Relaxed structures: P63/mmc Zr(0001) on P63/mmc Ru(0001)

3 cells of Zr(0001) on 4 of Ru(0001), with [01-10] along [11-20]; the film is strained by −3.7% and −3.7% in the plane and +2.6% along its normal. The learned potential PET-MAD placed the film on the substrate, for up to three pairs of terminations. DFT then relaxed up to 6 Å on each side of the interface, with the rest of the substrate held and the rest of the film rigid, and the same atoms of each slab alone.

The interface (Ru24Zr15), relaxed in r2SCAN+rVV10:
39
Lattice="5.3983 0 0 -2.6992 4.6751 0 0 0 38.4" pbc="T T F"
Ru 0.001 1.557 7.552
Ru 2.7 1.557 7.552
Ru -1.349 3.895 7.552
Ru 1.35 3.895 7.552
Ru 1.35 0.779 9.604
Ru 4.049 0.779 9.604
Ru 0 3.117 9.604
Ru 2.699 3.117 9.604
Ru -0.001 1.557 11.756
Ru 2.699 1.557 11.756
Ru -1.35 3.895 11.756
Ru 1.349 3.895 11.756
Ru 1.336 0.783 13.886
Ru 4.037 0.782 13.897
Ru -0.009 3.12 13.883
Ru 2.689 3.117 13.886
Ru 2.677 1.541 15.992
Ru -0.011 1.576 15.993
Ru -1.355 3.893 15.994
Ru 1.365 3.889 15.995
Ru 1.224 0.752 18.126
Ru 4.039 0.785 18.115
Ru 2.755 3.027 18.126
Ru 0.031 3.225 18.122
Zr 2.28 0.805 20.469
Zr -0.454 2.317 20.47
Zr 2.218 3.93 20.465
Zr 0.454 0.791 23.086
Zr 3.153 2.359 23.085
Zr 0.452 3.914 23.082
Zr 2.259 0.795 25.778
Zr -0.44 2.353 25.778
Zr 2.259 3.912 25.778
Zr 0.454 0.79 28.428
Zr 3.154 2.349 28.428
Zr 0.454 3.907 28.428
Zr 2.257 0.792 30.908
Zr -0.442 2.351 30.908
Zr 2.257 3.909 30.908

The strained slab of P63/mmc Zr(0001) alone (Zr15), relaxed in r2SCAN+rVV10:
15
Lattice="5.3983 0 0 -2.6992 4.6751 0 0 0 24" pbc="T T F"
Zr 2.231 3.86 6.851
Zr 2.272 0.773 7.065
Zr -0.459 2.351 7.073
Zr 0.42 0.712 9.461
Zr 3.118 2.361 9.509
Zr 0.494 3.881 9.511
Zr 2.249 0.777 12.195
Zr -0.45 2.336 12.195
Zr 2.249 3.894 12.195
Zr 0.444 0.772 14.845
Zr 3.144 2.331 14.845
Zr 0.444 3.889 14.845
Zr 2.247 0.774 17.326
Zr -0.452 2.333 17.326
Zr 2.247 3.891 17.326
